Relaxed crystal structures

KEuS2 (R-3m), relaxed in r2SCAN+rVV10:
{"group": "R-3m", "cell": {"a": 4.16, "c": 21.511}, "sites": [["K", "3a", 0, 0, 0], ["Eu", "3b", 0, 0, 0.5], ["S", "6c", 0, 0, 0.2352]]}

NaEuS2 (R-3m), relaxed in r2SCAN+rVV10:
{"group": "R-3m", "cell": {"a": 4.089, "c": 19.367}, "sites": [["Na", "3a", 0, 0, 0], ["Eu", "3b", 0, 0, 0.5], ["S", "6c", 0, 0, 0.2444]]}

Li2EuSn (Fm-3m), relaxed in r2SCAN+rVV10:
{"group": "Fm-3m", "cell": {"a": 6.995}, "sites": [["Sn", "4a", 0, 0, 0], ["Eu", "4b", 0.5, 0.5, 0.5], ["Li", "8c", 0.25, 0.25, 0.25]]}

Li2EuBe2Si2 (R-3m), relaxed in r2SCAN+rVV10:
{"group": "R-3m", "cell": {"a": 3.957, "c": 24.995}, "sites": [["Eu", "3a", 0, 0, 0], ["Si", "6c", 0, 0, 0.2489], ["Li", "6c", 0, 0, 0.1386], ["Be", "6c", 0, 0, 0.4215]]}

Li2EuIn2Ge2 (R-3m), relaxed in r2SCAN+rVV10:
{"group": "R-3m", "cell": {"a": 4.494, "c": 25.16}, "sites": [["Eu", "3a", 0, 0, 0], ["Ge", "6c", 0, 0, 0.2625], ["Li", "6c", 0, 0, 0.1496], ["In", "6c", 0, 0, 0.4406]]}

EuBeSi (P63/mmc), relaxed in r2SCAN+rVV10:
{"group": "P6_3/mmc", "cell": {"a": 3.957, "c": 8.595}, "sites": [["Eu", "2a", 0, 0, 0], ["Be", "2c", "1/3", "2/3", 0.25], ["Si", "2d", "1/3", "2/3", 0.75]]}

Li4CaEuSi2 (R-3m), relaxed in r2SCAN+rVV10:
{"group": "R-3m", "cell": {"a": 4.663, "c": 22.873}, "sites": [["Eu", "3a", 0, 0, 0], ["Ca", "3b", 0, 0, 0.5], ["Si", "6c", 0, 0, 0.2497], ["Li", "6c", 0, 0, 0.1267], ["Li", "6c", 0, 0, 0.3769]]}

Li4SrCaSi2 (R-3m), relaxed in r2SCAN+rVV10:
{"group": "R-3m", "cell": {"a": 4.71, "c": 23.231}, "sites": [["Sr", "3a", 0, 0, 0], ["Ca", "3b", 0, 0, 0.5], ["Si", "6c", 0, 0, 0.248], ["Li", "6c", 0, 0, 0.1271], ["Li", "6c", 0, 0, 0.3785]]}

Li2EuBe2Ge2 (R-3m), relaxed in r2SCAN+rVV10:
{"group": "R-3m", "cell": {"a": 3.994, "c": 25.103}, "sites": [["Eu", "3a", 0, 0, 0], ["Ge", "6c", 0, 0, 0.2487], ["Li", "6c", 0, 0, 0.1386], ["Be", "6c", 0, 0, 0.4215]]}

Li3EuBe2Ge2 (R-3m), relaxed in r2SCAN+rVV10:
{"group": "R-3m", "cell": {"a": 4.035, "c": 27.817}, "sites": [["Eu", "3a", 0, 0, 0], ["Ge", "6c", 0, 0, 0.4082], ["Be", "6c", 0, 0, 0.2495], ["Li", "6c", 0, 0, 0.1201], ["Li", "3b", 0, 0, 0.5]]}

Li5EuGe2 (R-3m), relaxed in r2SCAN+rVV10:
{"group": "R-3m", "cell": {"a": 4.459, "c": 27.396}, "sites": [["Eu", "3a", 0, 0, 0], ["Ge", "6c", 0, 0, 0.4068], ["Li", "6c", 0, 0, 0.2494], ["Li", "6c", 0, 0, 0.1139], ["Li", "3b", 0, 0, 0.5]]}

Li2EuBe2Ge2 (P63/mmc), relaxed in r2SCAN+rVV10:
{"group": "P6_3/mmc", "cell": {"a": 3.983, "c": 16.836}, "sites": [["Eu", "2c", "1/3", "2/3", 0.25], ["Be", "4e", 0, 0, 0.1183], ["Ge", "4f", "1/3", "2/3", 0.6225], ["Li", "4f", "1/3", "2/3", 0.0424]]}

Li2EuBe2Ge2 (R-3m), relaxed in r2SCAN+rVV10:
{"group": "R-3m", "cell": {"a": 3.961, "c": 26.22}, "sites": [["Eu", "3a", 0, 0, 0], ["Be", "6c", 0, 0, 0.2493], ["Li", "6c", 0, 0, 0.1347], ["Ge", "6c", 0, 0, 0.4162]]}
